Relaxed structures: amorphous Si58Al20Mg14B8 oxide

A learned potential made each cell by melting and quenching, and DFT then relaxed it at 0 K.

A cell of the glass, with its volume free (Al7B3Mg5O62Si21), relaxed in r2SCAN+rVV10:
98
Lattice="10.6906 0 0 0 10.6906 0 0 0 10.6906" pbc="T T T"
Si 0.533 0.56 0.084
O 7.521 3.918 0.143
O 4.594 7.386 0.527
O 1.76 3.827 0.558
O 4.215 0.003 0.699
O 9.878 4.011 0.704
O 4.426 4.247 0.697
B 8.581 4.507 0.671
O 1.964 7.282 0.791
O 0.934 9.846 0.814
O 9.216 8.679 0.93
O 0.405 1.647 1.22
Si 0.435 3.242 1.317
O 8.447 5.773 1.324
Si 10.577 9.026 1.718
B 1.387 6.859 1.922
Si 5.223 7.736 1.955
O 6.195 8.982 1.973
Mg 5.572 0.187 2.055
O 5.975 6.253 2.289
O 7.516 0.588 2.422
Al 4.959 4.571 2.428
O 0.391 7.649 2.453
O 1.738 5.753 2.613
Mg 7.99 9.335 2.584
Si 7.636 6.099 2.687
O 8.978 2.551 2.768
O 0.782 3.405 2.907
O 3.997 8.062 2.95
O 5.299 2.958 3.015
B 8.006 1.68 3.076
O 10.134 9.885 3.072
O 8.176 7.473 3.315
Si 0.897 4.803 3.652
O 7.537 4.83 3.665
O 1.984 9.555 3.744
O 4.1 5.227 3.777
O 10.106 5.37 3.883
Al 8.934 3.821 4.016
O 5.229 0.651 4.112
Si 3.15 8.546 4.23
O 7.395 2.071 4.333
Si 5.781 2.236 4.368
Mg 9.766 7.229 4.448
Si 0.53 9.976 4.376
O 2.621 7.187 4.923
O 1.815 4.696 5.012
Si 3.184 5.668 4.98
O 6.669 9.176 4.979
O 0.561 0.698 5.099
O 0.105 8.736 5.318
O 4.065 9.309 5.31
Si 5.414 10.188 5.304
O 9.769 3.428 5.469
O 5.341 2.877 5.813
O 6.139 6.684 5.965
O 8.684 7.743 6.062
Si 7.094 7.976 6.067
O 3.68 5.335 6.492
O 5.608 0.286 6.641
Al 0.457 1.183 6.764
O 7.689 3.021 6.898
Si 9.254 3.416 6.996
Mg 2.137 4.059 7.031
Al 10.127 8.423 7.011
Si 6.155 3.094 7.242
Al 5.156 5.973 7.231
O 2.074 1.958 7.266
O 0.272 6.958 7.376
O 10.461 10.326 7.44
O 6.826 8.654 7.522
O 10.104 2.225 7.663
O 9.301 4.865 7.712
O 5.762 4.501 7.98
Al 6.205 0.375 8.238
O 7.904 0.296 8.34
O 1.089 4.678 8.433
Si 10.569 5.72 8.37
O 5.883 2.115 8.54
O 5.004 7.129 8.525
Si 2.712 1.7 8.747
O 9.334 8.741 8.75
Si 9.316 10.389 8.66
O 3.802 0.493 8.777
Si 6.191 8.131 8.916
O 3.334 3.145 9.256
O 5.596 9.665 9.371
O 1.6 1.075 9.708
O 3.098 8.744 9.687
O 3.089 5.786 9.785
O 10.013 6.346 9.77
Mg 5.927 3.713 9.899
O 9.831 0.349 10.029
O 7.218 7.566 9.979
Si 4.048 10.056 9.959
Al 8.947 7.642 10.151
Si 3.04 4.29 10.435
Si 3.192 7.279 10.425

A cell of the glass, with its volume free (Al7B3Mg5O62Si21), relaxed in r2SCAN+rVV10:
98
Lattice="10.7368 0 0 0 10.7368 0 0 0 10.7368" pbc="T T T"
Si 1.677 2.572 0.095
O 5.423 0.729 0.321
O 0.229 6.713 0.318
O 0.524 3.661 0.391
O 0.949 9.251 0.59
O 3.265 10.59 0.608
O 8.728 0.071 0.66
Mg 8.256 8.87 0.675
O 3.069 2.869 0.835
O 1.098 1.23 1.017
O 5.245 3.63 0.968
O 5.164 6.684 0.972
B 4.341 0.535 1.147
O 7.528 2.342 1.075
Si 6.824 3.804 1.175
B 3.937 3.861 1.243
Si 1.045 7.704 1.244
Si 1.79 10.44 1.279
O 2.637 7.41 1.402
Si 8.024 0.971 1.786
O 3.461 4.938 1.923
Si 3.877 6.512 1.925
O 4.302 0.942 2.441
O 8.66 8.601 2.485
O 6.921 0.073 2.592
O 7.106 4.507 2.57
Mg 0.119 2.209 2.664
O 0.363 7.656 2.689
O 1.872 10.071 2.84
O 9.002 1.503 2.972
Si 9.609 7.653 3.332
O 8.961 6.156 3.381
O 4.313 7.082 3.37
Si 7.714 5.263 3.857
O -0.001 3.509 3.985
Si 4.222 1.068 4.051
O 6.363 8.604 4.089
Si 6.698 10.161 4.061
O 0.209 0.653 4.207
O 4.39 2.602 4.431
Si 1.534 10.496 4.391
Si 5.478 7.311 4.462
Al 9.268 0.886 4.61
O 6.522 6.094 4.566
O 5.368 0.122 4.693
O 2.828 0.649 4.744
O 8.259 4.147 4.882
O 9.922 8.084 4.876
O 3.698 4.974 4.999
O 1.697 6.983 5.001
O 7.953 10.521 5.069
Si 9.815 3.785 5.227
O 1.313 9.433 5.56
Si 4.06 3.604 5.672
Al 3.105 6.389 5.747
Si 0.611 7.937 5.688
O 4.598 7.536 5.836
O 9.448 2.178 5.922
O 10.364 4.678 6.403
O 5.436 3.656 6.523
O 2.895 3.076 6.718
O 6.89 1.414 6.757
O 0.846 1.467 7.063
O 0.311 7.449 7.187
Al 7.57 10.597 7.164
O 9.349 10.729 7.34
Si 10.013 1.485 7.352
O 2.931 6.045 7.411
Si 6.203 2.644 7.505
Al 10.136 5.991 7.52
O 8.505 6.638 7.525
Mg 4.906 8.489 7.522
O 6.97 8.88 7.455
O 3.166 0.647 7.702
Si 2.228 1.985 7.679
B 4.378 0.746 8.267
O 7.203 3.646 8.34
Si 7.896 7.815 8.397
O 5.048 1.916 8.475
O 4.908 10.255 8.689
O 9.671 1.97 8.846
Si 3.507 5.962 8.876
O 7.3 0.275 9.05
O 10.232 5.062 9.024
O 4.828 5.043 9.1
O 4.14 7.538 9.126
Al 6.527 5.063 9.201
O 1.951 2.333 9.258
O 6.759 6.881 9.263
Mg 8.95 3.651 9.464
O 8.754 8.673 9.471
Mg 9.179 10.721 9.492
O 2.382 5.446 9.892
Si 6.047 10.512 9.903
Al 0.698 5.269 10.261
Al 5.447 7.564 10.3
O 7.477 4.601 10.645
O 6.264 9.079 10.647

A cell of the glass, with its volume free (Al7B3Mg5O62Si21), relaxed in r2SCAN+rVV10:
98
Lattice="10.7879 0 0 0 10.7879 0 0 0 10.7879" pbc="T T T"
Si 8.39 2.974 0.037
O 1.553 4.991 0.127
O 8.148 1.377 0.439
O 8.028 7.814 0.392
B 8.476 9.098 0.541
O 3.055 1.919 0.69
O 3.422 6.751 0.667
Mg 2.787 10.523 0.655
O 5.69 0.379 0.785
O 0.846 0.287 1.141
O 7.613 3.991 1.053
O 9.923 5.675 1.285
Si 7.146 0.498 1.416
Si 0.689 5.441 1.456
B 2.56 7.38 1.519
O 7.924 9.863 1.535
O 2.865 8.676 1.885
O 1.402 6.841 1.956
Al 8.509 5.076 2.14
Al 3.105 1.805 2.46
O 3.404 0.059 2.633
O 0.985 4.332 2.644
Si 0.564 0.447 2.72
O 7.236 1.237 2.87
O 7.444 6.173 2.905
O 9.821 0.796 3.036
O 1.489 1.696 3.339
Si 2.677 9.537 3.31
O 3.994 2.902 3.387
O 9.24 4.155 3.45
O 1.096 9.911 3.502
Si 8.448 0.91 3.898
Si 10.738 4.379 3.904
O 6.608 8.329 4.134
Si 7.559 7.015 4.241
O 9.12 7.513 4.507
O 3.125 8.647 4.591
O 8.128 10.335 4.648
O 0.274 5.735 4.699
Si 4.281 3.291 4.917
O 0.248 3.179 5.043
O 5.191 4.596 4.982
O 5.429 10.453 4.965
O 8.684 1.966 5.102
Si 6.781 9.582 5.114
Al 1.753 1.973 5.178
O 2.93 0.665 5.321
Si 10.361 7.015 5.409
O 7.031 6.305 5.6
O 5.083 2.117 5.727
O 2.798 3.378 5.706
O 0.825 8.038 5.654
Si 4.467 0.633 5.823
Si 2.415 7.94 5.905
Si 9.922 2.386 6.003
Si 6.164 5.084 6.206
O 0.301 1.189 6.301
O 3.031 6.504 6.317
O 7.183 3.984 6.732
O 7.075 9.217 6.653
O 9.781 6.6 6.837
O 2.917 8.665 7.333
O 4.462 0.068 7.355
O 9.594 3.021 7.396
Mg 2.543 4.646 7.388
O 5.168 5.448 7.423
Si 0.324 0.319 7.8
Al 4.182 6.845 7.753
O 10.17 9.821 7.752
O 1.894 0.064 7.958
O 0.735 4.93 8.029
Al 8.236 3.93 8.056
Si 3.265 10.068 8.111
O 5.239 8.133 8.215
Si 6.609 8.938 8.16
Si 10.341 6.003 8.261
O 7.877 8.025 8.828
O 9.086 5.201 8.875
O 3.134 6.046 8.943
O 10.759 1.292 9
O 2.443 3.122 9.034
Al 9.636 8.688 8.959
O 10.671 7.322 9.146
O 6.581 10.257 9.074
Mg 0.416 3.284 9.191
O 7.484 3.214 9.482
O 4.855 2.014 9.554
O 3.717 10.178 9.697
Al 5.324 0.358 9.847
O 6.623 6.267 10.013
Si 3.556 2.749 10.129
B 7.473 7.24 10.059
Mg 6.174 4.502 10.416
Si 3.035 5.531 10.447
O 9.428 9.632 10.478
Mg 10.105 0.803 10.746
O 9.981 2.977 10.749
O 4.132 4.279 10.664

A cell of the glass, with its volume free (Al8B2Mg5O62Si21), relaxed in r2SCAN+rVV10:
98
Lattice="10.7747 0 0 0 10.7747 0 0 0 10.7747" pbc="T T T"
Si 5.71 2.179 0.143
O 9.644 3.338 0.057
Si 3.617 5.817 0.09
O 2.423 0.044 0.195
Al 6.625 5.377 0.263
O 4.938 10.32 0.337
O 6.318 3.662 0.425
O 5.091 6.252 0.682
O 8 10.171 0.827
Al 9.961 7.994 0.942
O 0.41 9.22 0.972
Si 1.067 5.48 1.185
Si 1.796 9.886 1.296
O 2.683 5.729 1.45
O 0.072 6.658 1.541
O 5.008 1.896 1.576
Si 10.148 3.097 1.584
O 0.085 1.619 1.666
Si 4.631 9.63 1.701
O 7.513 5.516 1.84
O 0.565 4.135 1.907
O 3.121 8.959 1.896
O 8.562 7.866 2.126
O 5.78 8.572 2.099
Al 7.441 9.229 2.138
Mg 6.997 3.634 2.41
O 8.907 3.114 2.61
Mg 5.157 6.493 2.784
O 1.604 10.601 2.838
Si 8.048 6.537 2.989
Si 0.472 0.992 3.096
Si 5.18 1.463 3.117
O 4.63 10.654 3.104
O 5.42 4.525 3.226
O 6.705 1.806 3.477
O 9.875 0.384 3.744
O 7.6 9.685 3.836
O 9.253 6.039 3.93
O 6.784 6.951 3.897
Mg 3 9.615 3.946
Mg 8.538 1.825 4.022
O 1.049 2.063 4.105
O 4.217 2.292 4.116
O 1.09 6.211 4.072
O 10.36 8.476 4.152
O 3.094 4.699 4.283
Si 4.48 3.902 4.373
Si 10.486 6.92 4.537
O 4.236 8.059 4.512
Al 9.232 9.725 4.529
Mg 6.232 8.585 4.807
Si 1.926 5.347 5.179
Al 0.477 2.625 5.615
O 9.468 2.521 5.685
O 5.045 4.146 5.861
O 1.083 4.21 5.938
Si 3.488 7.846 5.97
O 2.606 9.303 5.959
O 2.624 6.503 6.132
O 10.566 6.83 6.141
O 8.952 10.048 6.202
O 7.337 3.82 6.369
O 1.029 1.245 6.722
O 6.456 9.516 6.697
B 6.015 3.905 6.793
O 7.461 1.289 6.859
Si 8.347 2.669 6.875
O 4.639 7.788 7.095
Al 1.563 10.191 7.139
Si 7.753 10.485 7.151
O 0.309 9.117 7.522
Si 10.509 7.606 7.557
O 2.912 2.869 7.785
O 8.919 7.432 7.876
Si 5.552 8.824 7.971
Si 1.789 1.812 8.109
O 5.697 3.724 8.08
O 9.068 2.903 8.288
O 2.408 0.324 8.455
O 0.744 6.829 8.547
O 4.636 9.926 8.606
Al 4.186 3.365 8.819
O 7.832 10.274 8.755
O 6.554 8.006 8.916
O 0.712 2.379 9.148
Si 8.028 7.325 9.234
B 1.509 6.342 9.536
Si 9.923 2.385 9.563
O 7.593 5.86 9.729
Al 3.793 0.108 9.817
O 4.509 1.874 9.814
O 2.784 6.843 9.845
O 9.531 0.877 9.98
O 3.817 4.468 10.06
Si 8.076 0.203 10.219
O 1.007 5.325 10.318
O 8.995 8.021 10.305
O 6.989 1.382 10.389

A cell of the glass, with its volume free (Al7B3Mg5O62Si21), relaxed in r2SCAN+rVV10:
98
Lattice="11.2068 0 0 0 11.2068 0 0 0 11.2068" pbc="T T T"
O 0.173 0.509 0.016
O 11.153 3.112 0.017
O 2.13 4.621 0.135
O 4.341 6.027 0.12
Al 1.987 0.885 0.526
O 4.012 9.212 0.548
Si 1.165 3.662 1.012
Si 8.251 2.075 1.211
B 10.737 8.557 1.222
O 6.772 1.464 1.363
O 8.322 3.662 1.365
Si 10.722 5.93 1.443
Al 5.36 6.477 1.387
O 1.9 2.361 1.53
O 0.12 7.411 1.722
O 6.617 5.508 1.878
O 1.91 10.969 1.866
O 9.229 5.997 2.031
O 0.386 4.684 2.056
Si 4.52 9.265 2.112
O 10.226 9.498 2.069
O 5.5 10.536 2.225
Si 8.022 4.938 2.316
O 5.304 7.893 2.277
O 9.206 1.496 2.407
Si 5.996 0.791 2.647
O 4.839 1.735 3.2
O 3.359 9.381 3.243
Si 2.147 10.474 3.347
Si 10.456 9.62 3.672
O 7.165 0.546 3.779
Si 8.726 0.922 3.843
O 8.118 4.677 3.911
O 0.826 9.746 3.993
O 9.699 10.929 4.248
O 2.495 0.442 4.433
Al 3.602 1.849 4.376
O 9.76 8.363 4.414
O 2.518 3.172 4.694
Mg 9.684 4.096 4.92
O 8.897 2.1 4.975
O 5.679 6.634 5.023
Mg 7.558 6.146 5.126
O 0.218 4.213 5.769
O 9.541 6.204 5.79
Si 10.064 7.742 5.891
O 4.21 1.47 6.042
Si 1.753 3.774 5.964
O 0.385 8.105 6.255
Mg 2.326 0.734 6.45
Si 8.321 2.256 6.547
Si 5.54 7.266 6.463
O 2.601 5.007 6.64
O 6.744 2.009 6.675
O 8.875 3.724 6.845
O 7.162 7.383 6.807
O 4.894 8.739 6.807
Si 5.186 2.197 7.126
O 4.91 3.793 7.077
O 9.199 8.534 7.065
Al 0.957 9.479 7.113
O 2.636 10.076 7.073
O 0.32 11.161 7.054
O 1.728 2.552 7.155
O 9.027 1.013 7.338
Mg 10.279 5.036 7.298
O 4.811 6.308 7.545
Si 3.93 4.977 7.576
B 7.964 8.107 7.682
Si 3.782 9.206 7.863
Si 10.339 0.467 8.048
O 2.933 7.944 8.467
O 4.847 1.651 8.594
O 10.251 6.519 8.635
Al 1.216 2.867 8.817
O 0.404 4.422 8.831
O 0.754 8.847 8.804
O 10.859 1.789 9.011
B 1.713 7.83 9.033
O 7.811 8.321 8.959
O 3.39 4.733 9.088
Mg 9.725 8.39 9.213
O 4.348 9.982 9.175
O 10.151 10.533 9.167
Si 0.091 5.818 9.63
O 1.417 6.751 9.772
O 2.233 2.009 9.94
Al 4.038 1.988 10.077
Al 0.317 10.126 10.293
O 2.039 10.366 10.445
Si 3.649 10.268 10.616
Si 10.51 1.757 10.687
Si 3.645 4.716 10.714
O 8.935 1.668 10.986
O 4.498 3.385 10.975
O 10.606 5.679 11.065
O 10.677 8.791 11.078
O 3.9 0.586 11.174

A cell of the glass, with its volume free (Al7B3Mg5O62Si21), relaxed in r2SCAN+rVV10:
98
Lattice="10.691 0 0 0 10.691 0 0 0 10.691" pbc="T T T"
O 7.694 8.153 0.147
O 3.222 1.882 0.206
O 9.701 4.831 0.512
O 5.993 10.329 0.533
Mg 5.482 1.788 0.625
O 5.403 3.703 0.627
Si 5.799 5.238 0.665
Si 10.342 0.521 0.793
O 4.389 6.094 0.883
O 1.266 0.273 0.951
O 9.873 9.665 0.998
O 2.409 7.58 1.105
Al 0.894 8.591 1.177
O 10.258 7.255 1.28
Si 2.529 1.173 1.546
Al 8.816 8.319 1.485
Si 10.257 5.693 1.759
O 9.812 1.533 1.883
O 6.802 5.606 1.882
Si 3.825 7.301 1.874
O 4.854 8.47 2.046
O 3.612 0.182 2.125
O 1.025 5.109 2.12
Al 5.201 10.169 2.16
O 5.995 1.246 2.44
O 2.057 2.337 2.522
O 8.006 3.324 2.622
O 0.818 8.897 2.942
Si 7.736 4.879 2.983
O 9.175 5.636 2.954
O 8.041 8.315 3.003
Si 9.185 2.308 3.134
Al 1.177 3.665 3.131
O 3.557 6.514 3.261
Si 6.758 0.947 3.815
O 10.367 3.133 3.822
O 6.286 10.016 3.794
O 8.356 1.151 3.941
Si 7.009 8.56 4.202
O 2.216 4.522 4.399
O 7.094 4.944 4.471
Si 2.714 6.137 4.54
O 5.892 7.461 4.473
Si 0.983 8.598 4.499
O 1.417 7.023 4.728
O 3.907 3.028 5.006
O 6.145 1.668 5.104
O 2.183 9.537 5.061
B 2.526 0.112 5.43
B 2.857 3.743 5.425
O 10.321 8.648 5.418
O 3.891 0.406 5.513
O 7.774 8.789 5.636
O 1.636 1.077 5.719
Si 4.681 1.794 5.737
O 8.892 6.364 5.735
Si 7.64 5.354 5.939
O 3.664 6.045 5.863
Al 5.169 7.019 5.979
Si 9.067 7.937 6.138
O 2.279 3.758 6.645
O 8.022 4.009 6.729
O 10.446 2.827 6.801
O 6.499 6.138 6.858
O 4.734 8.407 6.865
Al 1.327 2.2 6.971
O 4.909 2.299 7.278
Si 9.093 3.119 7.551
O 1.35 8.153 7.562
O 9.116 7.862 7.801
O 5.395 0.081 7.917
Mg 2.345 5.378 7.893
O 8.365 1.727 7.96
O 10.118 10.357 8.006
B 5.378 1.398 8.248
Si 4.807 9.298 8.155
Al 10.592 8.74 8.352
O 2.029 1.807 8.501
Si 9.038 0.524 8.804
Mg 7.137 6.927 8.77
O 9.418 3.946 8.906
Si 2.286 8.223 8.883
O 3.386 9.431 8.934
O 3.094 6.838 9.012
O 5.938 8.555 9.134
Mg 5.256 3.835 9.262
O 5.739 1.95 9.4
O 3.246 4.083 9.38
O 0.895 5.481 9.35
O 7.834 10.311 9.362
Si 2.376 2.724 9.753
O 6.286 5.523 9.814
Si 10.59 4.356 9.926
O 0.972 8.606 9.921
O 9.828 1.126 10.094
Si 6.849 9.405 10.233
O 0.957 3.195 10.449
Mg 2.575 5.794 10.58
